Relaxed structures: P2/c ScTaO4(110) on Ia-3 Y2O3(110)

2 cells of ScTaO4(110) on 1 of Y2O3(110), with [1-11] along [1-1-1]; the film is strained by +3.8% and +0.5% in the plane and −1.8% along its normal. The learned potential PET-MAD placed the film on the substrate, for up to three pairs of terminations. DFT then relaxed up to 6 Å on each side of the interface, with the rest of the substrate held and the rest of the film rigid, and the same atoms of each slab alone.

The interface (140 O, 20 Sc, 20 Ta and 40 Y atoms), relaxed in r2SCAN+rVV10:
220
Lattice="9.167 0 0 -3.0557 8.6428 0 0 0 50.4" pbc="T T F"
O 5.155 0.825 7.293
Y 1.737 5.123 7.34
O 5.423 8.007 7.306
O 3.927 5.138 7.38
Y 4.38 2.929 7.54
O -0.431 5.522 7.502
O 2.05 3.072 7.626
Y -1.753 7.263 7.554
Y 7.308 1.183 7.713
O 6.492 3.27 7.688
Y 4.395 6.605 8.918
O -0.757 8.548 8.918
O 2.039 6.404 9.049
O -0.489 2.272 9.203
Y -1.496 4.283 9.169
Y 1.501 8.625 9.236
O 6.604 6.33 9.324
Y 1.686 2.013 9.521
O 6.793 0.095 9.572
O 4.019 2.173 9.564
Y -1.328 7.403 10.935
O 6.594 3.25 10.982
O 4.067 5.609 10.961
Y 7.82 1.367 11.146
O -0.473 5.261 11.066
O 2.052 3.471 11.232
Y 1.728 5.679 11.165
O 0.85 0.788 11.32
O 0.835 7.836 11.307
Y 4.398 3.394 11.386
O 3.917 8.638 12.695
Y 7.441 4.462 12.771
O -2.329 6.713 12.776
O 3.783 1.839 12.933
Y 1.528 2.161 13.014
Y 4.583 6.482 13.014
O -0.727 2.482 13.096
O 5.25 4.326 13.334
O 2.329 6.251 13.252
Y 1.726 8.502 13.258
Y 7.838 0.94 14.642
O 2.194 3.515 14.722
O -0.862 5.123 14.73
O 0.994 0.853 14.803
Y 4.385 2.96 14.886
Y -1.726 7.282 14.886
O 5.638 1.08 15.049
O 5.117 7.377 15.041
O 0.473 7.704 14.968
Y 1.329 5.542 15.129
O 5.385 4.231 16.438
O 8.173 2.119 16.519
Y 1.329 2.301 16.514
O 2.583 6.624 16.675
Y 4.583 0 16.757
O 3.529 2.018 16.838
Y -1.528 4.321 16.757
Y 4.782 6.342 17
O -2.061 6.524 16.995
O 0.727 4.412 17.076
Y 4.782 3.101 18.385
O 5.638 0.939 18.546
O 0.994 1.265 18.473
O 0.473 7.563 18.464
Y 7.838 1.361 18.628
Y 1.726 5.683 18.628
O 5.117 7.789 18.71
O 6.973 3.52 18.783
O 3.917 5.128 18.792
Y -1.726 7.703 18.871
O 0.881 4.321 20.197
Y 4.386 0.141 20.275
O 3.776 2.407 20.275
O 6.874 6.131 20.384
Y 1.524 2.167 20.492
Y 4.603 6.474 20.512
O 2.331 6.814 20.606
O 8.443 1.937 20.712
O 2.203 0.012 20.817
Y -1.323 4.165 20.75
O 5.364 7.79 22.145
Y 1.743 5.279 22.159
O 5.2 0.834 22.262
O 4.042 5.162 22.27
Y -1.675 7.24 22.324
Y 4.343 2.968 22.365
Y 7.421 1.17 22.534
O 6.571 3.392 22.523
O -0.458 5.338 22.518
O 1.975 3.013 22.581
O -0.574 8.375 23.911
O 2.13 6.393 24.142
Y 4.48 6.468 24.127
O 3.903 8.528 24.208
O -0.617 2.166 24.263
Y -1.403 4.288 24.279
Y 4.748 0.02 24.403
O 6.744 6.375 24.378
Y 1.621 1.818 24.485
O 3.884 2.218 24.471
O 3.814 4.663 25.402
O -0.156 5.649 25.513
O 0.642 0.223 25.714
Ta -1.213 7.349 25.709
Sc 7.818 0.792 25.801
O 5.852 1.475 25.836
Sc 1.825 5.267 25.835
Ta 4.813 3.087 25.99
O 6.451 4.069 26.173
O 1.418 3.204 26.31
O 0.402 8.29 26.322
O 4.456 7.392 26.427
O -1.872 6.787 27.434
O 8.328 1.893 27.548
O 4.018 2.532 27.563
O 2.232 6.185 27.562
Sc 3.966 0.467 28.127
Ta 0.913 2.643 28.106
Sc 7.012 4.839 28.075
Ta 4.022 6.946 28.166
O 1.819 1.001 28.326
O -0.08 4.578 28.306
O 4.877 5.25 28.32
O 6.04 0.225 28.364
O 6.334 3.038 29.097
O 2.163 3.82 29.118
O 0.259 7.377 29.145
O 5.276 8.137 29.111
Ta 7.296 1.429 29.307
Ta 1.184 5.727 29.317
Sc -1.841 7.848 29.323
Sc 4.213 3.54 29.417
O -0.12 2.255 29.903
O 2.932 6.518 29.936
O 3.999 1.517 30.014
O 7.04 5.833 29.993
O 6.787 0.839 31.048
O 0.675 5.16 31.048
O 1.736 0.129 31.153
O 4.792 4.451 31.153
Ta 3.504 0.936 31.745
Sc 0.425 3.147 31.708
Ta 6.56 5.257 31.745
Sc 3.481 7.469 31.708
O 2.491 2.883 31.929
O 7.472 3.612 31.908
O 5.546 7.204 31.929
O 1.361 7.934 31.908
O -0.22 1.363 32.742
O 4.762 2.091 32.724
O 2.836 5.685 32.742
O -1.35 6.412 32.724
Sc 6.828 1.831 32.942
Ta 3.75 4.043 32.907
Sc 0.716 6.152 32.942
Ta -2.362 8.365 32.907
O 2.459 0.525 33.5
O 5.515 4.846 33.5
O 0.465 4.137 33.604
O 3.521 8.459 33.604
O 3.268 3.417 34.647
O 6.323 7.739 34.647
O 7.384 2.708 34.752
O 1.272 7.029 34.752
Sc 3.017 1.405 35.307
Ta -0.015 3.514 35.344
Sc 6.073 5.726 35.307
Ta 3.041 7.836 35.344
O 5.083 1.14 35.528
O 0.897 1.87 35.507
O -1.028 5.462 35.528
O 3.953 6.191 35.507
O 7.354 0.348 36.323
O 5.428 3.942 36.341
O 1.243 4.67 36.323
O -0.683 8.264 36.341
Sc 0.253 0.088 36.541
Ta 6.342 2.301 36.506
Sc 3.308 4.41 36.541
Ta 0.23 6.622 36.506
O -1.06 3.103 37.099
O 1.996 7.425 37.099
O 3.057 2.395 37.203
O 6.113 6.716 37.203
O 5.853 1.674 38.229
O -0.258 5.996 38.229
O 0.829 1 38.35
O 3.885 5.322 38.35
Ta 2.56 1.831 38.949
Sc -0.518 4.001 38.891
Ta 5.615 6.152 38.949
Sc 2.538 8.322 38.891
O 3.453 0.179 39.131
O 1.542 3.773 39.138
O 6.508 4.5 39.131
O 4.598 8.094 39.138
O 8.023 2.238 39.901
O 3.845 2.996 39.889
O 1.911 6.56 39.901
O -2.267 7.317 39.889
Ta 8.946 0.6 40.112
Sc 5.89 2.682 40.101
Ta 2.835 4.921 40.112
Sc -0.221 7.004 40.101
O 5.506 0.729 40.77
O 1.495 1.527 40.754
O -0.605 5.051 40.77
O 4.551 5.848 40.754
O 8.579 0.01 41.835
O 2.468 4.332 41.835
O 6.48 3.251 41.932
O 0.368 7.573 41.932
Ta 4.715 0.133 42.371
Ta -1.397 4.454 42.371
Sc 1.861 2.59 42.462
Sc 4.916 6.911 42.462
O 3.602 1.526 43.029
O 6.657 5.847 43.029
O 0.047 3.465 43.104
O 3.102 7.787 43.104

The strained slab of P2/c ScTaO4(110) alone (80 O, 20 Sc and 20 Ta atoms), relaxed in r2SCAN+rVV10:
120
Lattice="9.167 0 0 -3.0557 8.6428 0 0 0 32" pbc="T T F"
O 3.7 4.076 7.02
O -2.412 8.398 7.02
O 6.249 1.688 7.095
O 0.138 6.01 7.095
Sc 7.995 0.631 7.654
Sc 1.884 4.953 7.654
Ta 5.141 3.084 7.75
Ta -0.971 7.405 7.75
O 6.437 4.274 8.205
O 0.325 8.596 8.205
O 1.281 3.215 8.289
O 4.337 7.536 8.289
O 8.367 1.688 9.37
O 4.36 2.493 9.353
O 2.256 6.009 9.37
O -1.751 6.815 9.353
Sc 3.969 0.538 10.027
Ta 0.912 2.624 10.016
Sc 7.025 4.859 10.027
Ta 3.968 6.945 10.016
O 6.015 0.223 10.239
O 1.839 0.987 10.228
O -0.096 4.544 10.239
O 4.894 5.308 10.228
O 6.414 3.039 11.001
O 2.211 3.768 10.988
O 0.303 7.361 11.001
O 5.267 8.089 10.988
Ta 7.303 1.385 11.176
Sc 4.272 3.544 11.233
Ta 1.192 5.706 11.176
Sc -1.839 7.865 11.233
O -0.137 2.221 11.778
O 2.919 6.542 11.778
O 4.008 1.546 11.895
O 7.064 5.867 11.895
O 6.8 0.828 12.923
O 0.689 5.149 12.923
O 1.749 0.118 13.027
O 4.805 4.44 13.027
Ta 3.518 0.925 13.619
Sc 0.439 3.137 13.583
Ta 6.573 5.246 13.619
Sc 3.494 7.458 13.583
O 2.504 2.872 13.804
O 7.486 3.601 13.783
O 5.56 7.193 13.804
O 1.374 7.923 13.783
O -0.206 1.353 14.617
O 4.775 2.08 14.599
O 2.849 5.674 14.617
O -1.336 6.402 14.599
Sc 6.841 1.82 14.817
Ta 3.763 4.032 14.782
Sc 0.73 6.141 14.817
Ta -2.348 8.354 14.782
O 2.473 0.514 15.374
O 5.528 4.835 15.374
O 0.479 4.127 15.478
O 3.534 8.448 15.478
O 3.281 3.407 16.522
O 6.337 7.728 16.522
O 7.397 2.697 16.626
O 1.286 7.019 16.626
Sc 3.031 1.394 17.182
Ta -0.001 3.503 17.218
Sc 6.087 5.715 17.182
Ta 3.054 7.825 17.218
O 5.096 1.129 17.403
O 0.911 1.859 17.382
O -1.015 5.451 17.403
O 3.966 6.18 17.382
O 7.367 0.338 18.198
O 5.442 3.931 18.216
O 1.256 4.659 18.198
O -0.67 8.253 18.216
Sc 0.266 0.077 18.416
Ta 6.355 2.29 18.381
Sc 3.322 4.399 18.416
Ta 0.244 6.611 18.381
O -1.046 3.092 18.973
O 2.009 7.414 18.973
O 3.071 2.384 19.077
O 6.127 6.705 19.077
O 5.866 1.664 20.104
O -0.245 5.985 20.104
O 0.842 0.99 20.224
O 3.898 5.311 20.224
Ta 2.573 1.82 20.824
Sc -0.505 3.99 20.765
Ta 5.629 6.141 20.824
Sc 2.551 8.311 20.765
O 3.466 0.168 21.005
O 1.555 3.762 21.013
O 6.522 4.489 21.005
O 4.611 8.083 21.013
O 8.036 2.228 21.775
O 3.858 2.985 21.763
O 1.925 6.549 21.775
O -2.253 7.306 21.763
Ta -0.207 0.589 21.986
Sc 5.903 2.672 21.976
Ta 2.848 4.91 21.986
Sc -0.208 6.993 21.976
O 5.52 0.719 22.645
O 1.509 1.516 22.629
O -0.592 5.04 22.645
O 4.564 5.838 22.629
O 8.593 -0.001 23.71
O 2.481 4.321 23.71
O 6.493 3.241 23.806
O 0.382 7.562 23.806
Ta 4.728 0.122 24.245
Ta -1.383 4.444 24.245
Sc 1.874 2.579 24.337
Sc 4.93 6.9 24.337
O 3.615 1.515 24.904
O 6.671 5.836 24.904
O 0.06 3.454 24.979
O 3.116 7.776 24.979

The interface (140 O, 20 Sc, 20 Ta and 40 Y atoms), relaxed in r2SCAN+rVV10:
220
Lattice="9.167 0 0 -3.0557 8.6428 0 0 0 50.4" pbc="T T F"
O 0.858 4.26 7.201
O 3.828 2.338 7.264
Y 4.315 0.217 7.39
O 6.652 5.924 7.419
O 2.449 6.985 7.461
Y 1.542 2.227 7.569
Y 4.61 6.529 7.596
Y -1.24 4.171 7.743
O 2.268 0.02 7.808
O -0.659 1.963 7.771
Y 1.724 5.346 8.91
O 5.252 7.834 9.145
O 5.252 0.819 9.209
O 4.039 5.229 9.187
Y -1.715 7.266 9.22
Y 4.409 2.998 9.3
O 6.603 3.384 9.442
O -0.465 5.402 9.443
Y 7.477 1.26 9.547
O 2.087 3.108 9.486
O 2.057 6.441 10.931
O -0.732 8.544 10.857
Y 4.379 6.633 10.977
O -0.462 2.312 11.123
Y 4.58 0.002 11.209
Y -1.515 4.332 11.195
O 6.586 6.342 11.258
Y 1.736 2.026 11.427
O 4.054 2.213 11.427
O 6.852 0.077 11.519
Y -1.329 7.422 12.816
O 6.584 3.242 12.896
O 4.05 5.587 12.904
O -0.473 5.26 12.977
Y 7.838 1.361 13.06
O 2.061 3.468 13.142
Y 1.726 5.683 13.06
O 0.862 0.806 13.224
O 0.861 7.841 13.215
Y 4.385 3.381 13.303
O 3.917 8.638 14.612
Y 7.441 4.462 14.688
O -2.329 6.713 14.693
O 3.783 1.839 14.85
Y 1.528 2.161 14.931
Y 4.583 6.482 14.931
O -0.727 2.482 15.012
O 2.329 6.251 15.169
Y 1.726 8.502 15.174
O 5.25 4.326 15.25
Y 7.838 0.94 16.559
O 2.194 3.515 16.638
O -0.862 5.123 16.647
O 0.994 0.853 16.72
Y 4.385 2.96 16.802
Y -1.726 7.282 16.802
O 0.473 7.704 16.885
O 5.638 1.08 16.966
Y 1.329 5.542 17.045
O 5.117 7.377 16.957
O 8.173 2.119 18.436
Y 1.329 2.301 18.43
O 5.385 4.231 18.354
O 2.583 6.624 18.592
Y 4.583 0 18.673
Y -1.528 4.321 18.673
O 3.529 2.018 18.755
Y 4.782 6.342 18.917
O -2.061 6.524 18.911
O 0.727 4.412 18.993
Y 4.783 3.097 20.318
O 1.03 1.254 20.38
O 0.468 7.567 20.4
O 5.639 0.93 20.466
Y 7.838 1.35 20.522
Y 1.718 5.677 20.565
O 5.118 7.797 20.607
O 6.974 3.515 20.687
O 3.906 5.128 20.695
Y -1.724 7.699 20.792
O 0.91 4.286 22.121
Y 4.408 0.13 22.2
O 3.846 2.383 22.24
O 6.795 6.194 22.333
Y 1.588 2.179 22.358
Y 4.53 6.49 22.385
O 2.291 6.77 22.512
O 8.499 1.863 22.6
Y -1.305 4.181 22.613
O 2.191 0.022 22.819
O 4.122 5.085 24.008
O 5.456 0.732 24.074
Y 1.736 5.288 24.189
O -0.46 5.484 24.241
Y -1.779 7.239 24.292
O 5.136 7.6 24.349
Y 4.503 2.91 24.407
O 6.743 3.324 24.359
Y 7.595 1.176 24.499
O 2.116 3.045 24.461
O -0.151 2.474 25.614
O 2.737 6.787 25.582
O 6.508 5.805 25.746
O 3.512 1.363 25.762
Ta 4.598 6.117 25.798
Sc -1.287 4.281 25.87
Ta 1.662 1.937 26.031
Sc 1.905 8.604 25.995
O 1.164 0.081 26.171
O 4.271 4.321 26.415
O 6.59 0.949 26.541
O 0.561 5.081 26.547
O 4.926 7.075 27.482
O 1.976 2.799 27.635
O 0.961 7.72 27.645
O 7.08 3.436 27.657
Sc -2.424 7.948 28.105
Ta 0.815 5.803 28.228
Ta 6.904 1.535 28.332
Sc 3.825 3.667 28.27
O -0.401 1.194 28.41
O 4.727 1.787 28.427
O -1.381 6.14 28.376
O 2.658 5.502 28.475
O 2.165 0.522 29.156
O 0.09 4.245 29.249
O 5.265 4.886 29.231
O 3.159 8.572 29.234
Ta 4.004 0.2 29.403
Ta 7.128 4.583 29.374
Sc 4.085 6.711 29.434
Sc 1.02 2.38 29.487
O 6.926 2.64 30.031
O 0.794 6.956 30.032
O 2.832 3.256 30.117
O 5.902 7.625 30.071
O 4.407 0.883 31.141
O -1.704 5.204 31.141
O 0.337 1.56 31.245
O 3.393 5.881 31.245
Sc 6.221 1.789 31.801
Ta 3.222 3.945 31.837
Sc 0.11 6.111 31.801
Ta -2.889 8.267 31.837
O 5.077 3.633 32.001
O 1.048 4.252 32.022
O -1.035 7.955 32.001
O 4.104 8.573 32.022
O 2.552 2.374 32.817
O 7.688 2.992 32.835
O 5.607 6.696 32.817
O 1.577 7.314 32.835
Sc 3.486 0.513 33.035
Ta 0.374 2.678 33
Sc 6.541 4.835 33.035
Ta 3.429 6.999 33
O 0.205 0.746 33.592
O 3.261 5.067 33.592
O 5.302 1.422 33.696
O -0.81 5.743 33.696
O 0.803 3.341 34.74
O 3.859 7.662 34.74
O 5.9 4.018 34.844
O -0.212 8.339 34.844
Ta 5.729 2.082 35.436
Sc 2.617 4.248 35.4
Ta -0.382 6.403 35.436
Sc 5.673 8.569 35.4
O 7.584 1.77 35.6
O 3.555 2.389 35.621
O 1.472 6.092 35.6
O 6.611 6.71 35.621
O 5.059 0.511 36.416
O 1.028 1.129 36.434
O -1.053 4.833 36.416
O 4.084 5.45 36.434
Ta 2.881 0.815 36.599
Sc -0.119 2.972 36.634
Ta 5.936 5.136 36.599
Sc 2.937 7.293 36.634
O 5.768 3.204 37.191
O -0.343 7.526 37.191
O 1.697 3.88 37.295
O 4.753 8.201 37.295
O 3.308 1.484 38.322
O 6.364 5.806 38.322
O 8.38 2.124 38.442
O 2.269 6.446 38.442
Ta 8.175 0.216 39.042
Sc 5.103 2.394 38.983
Ta 2.063 4.537 39.042
Sc -1.009 6.716 38.983
O 6.004 0.528 39.231
O 3.918 4.246 39.223
O -0.107 4.85 39.231
O -2.193 8.568 39.223
O 1.393 2.937 39.981
O 6.556 3.572 39.993
O 4.449 7.259 39.981
O 0.444 7.894 39.993
Sc 2.37 1.114 40.194
Ta -0.759 3.248 40.204
Sc 5.426 5.435 40.194
Ta 2.297 7.569 40.204
O 8.106 1.321 40.847
O 1.995 5.642 40.847
O 4.084 2.126 40.863
O -2.028 6.448 40.863
O -0.325 3.79 41.928
O 2.73 8.112 41.928
O 2.03 0.368 42.024
O 5.086 4.689 42.024
Ta 4.382 3.072 42.463
Ta -1.729 7.393 42.463
Sc 7.226 0.622 42.554
Sc 1.114 4.943 42.554
O 2.698 3.657 43.122
O 5.754 7.978 43.122
O 5.796 2.041 43.197
O -0.316 6.362 43.197
